Relaxed crystal structures

HfCuGa (P63/mmc), relaxed in r2SCAN+rVV10:
{"group": "P6_3/mmc", "cell": {"a": 4.181, "c": 6.261}, "sites": [["Hf", "2a", 0, 0, 0], ["Cu", "2c", "1/3", "2/3", 0.25], ["Ga", "2d", "1/3", "2/3", 0.75]]}

ScPtGa (Pnma), relaxed in r2SCAN+rVV10:
{"group": "Pnma", "cell": {"a": 6.308, "b": 4.329, "c": 7.498}, "sites": [["Sc", "4c", 0.0089, 0.25, 0.2097], ["Pt", "4c", 0.2677, 0.25, 0.9088], ["Ga", "4c", 0.1894, 0.25, 0.5792]]}

CaAuGa (Pnma), relaxed in r2SCAN+rVV10:
{"group": "Pnma", "cell": {"a": 7.249, "b": 4.53, "c": 7.63}, "sites": [["Ca", "4c", 0.0062, 0.25, 0.1984], ["Au", "4c", 0.2958, 0.25, 0.9065], ["Ga", "4c", 0.1796, 0.25, 0.58]]}

CePtGa (Pnma), relaxed in r2SCAN+rVV10:
{"group": "Pnma", "cell": {"a": 7.083, "b": 4.478, "c": 7.727}, "sites": [["Ce", "4c", 0.0184, 0.25, 0.2], ["Pt", "4c", 0.2808, 0.25, 0.9047], ["Ga", "4c", 0.1695, 0.25, 0.5773]]}

LuPdGa (Pnma), relaxed in r2SCAN+rVV10:
{"group": "Pnma", "cell": {"a": 6.684, "b": 4.385, "c": 7.522}, "sites": [["Lu", "4c", 0.0128, 0.25, 0.2025], ["Pd", "4c", 0.2794, 0.25, 0.9058], ["Ga", "4c", 0.1826, 0.25, 0.5773]]}

LuNiGa (Pnma), relaxed in r2SCAN+rVV10:
{"group": "Pnma", "cell": {"a": 6.627, "b": 4.186, "c": 7.166}, "sites": [["Lu", "4c", 0.0146, 0.25, 0.1965], ["Ni", "4c", 0.2893, 0.25, 0.9054], ["Ga", "4c", 0.1785, 0.25, 0.578]]}

TiNiGa (P-62m), relaxed in r2SCAN+rVV10:
{"group": "P-62m", "cell": {"a": 6.802, "c": 3.026}, "sites": [["Ti", "3f", 0.3896, 0, 0], ["Ni", "1a", 0, 0, 0], ["Ni", "2d", "1/3", "2/3", 0.5], ["Ga", "3g", 0.7241, 0, 0.5]]}

TiNiGa (P-62m), relaxed in PBEsol:
{"group": "P-62m", "cell": {"a": 6.719, "c": 3.09}, "sites": [["Ti", "3f", 0.3928, 0, 0], ["Ni", "1a", 0, 0, 0], ["Ni", "2d", "1/3", "2/3", 0.5], ["Ga", "3g", 0.7266, 0, 0.5]]}
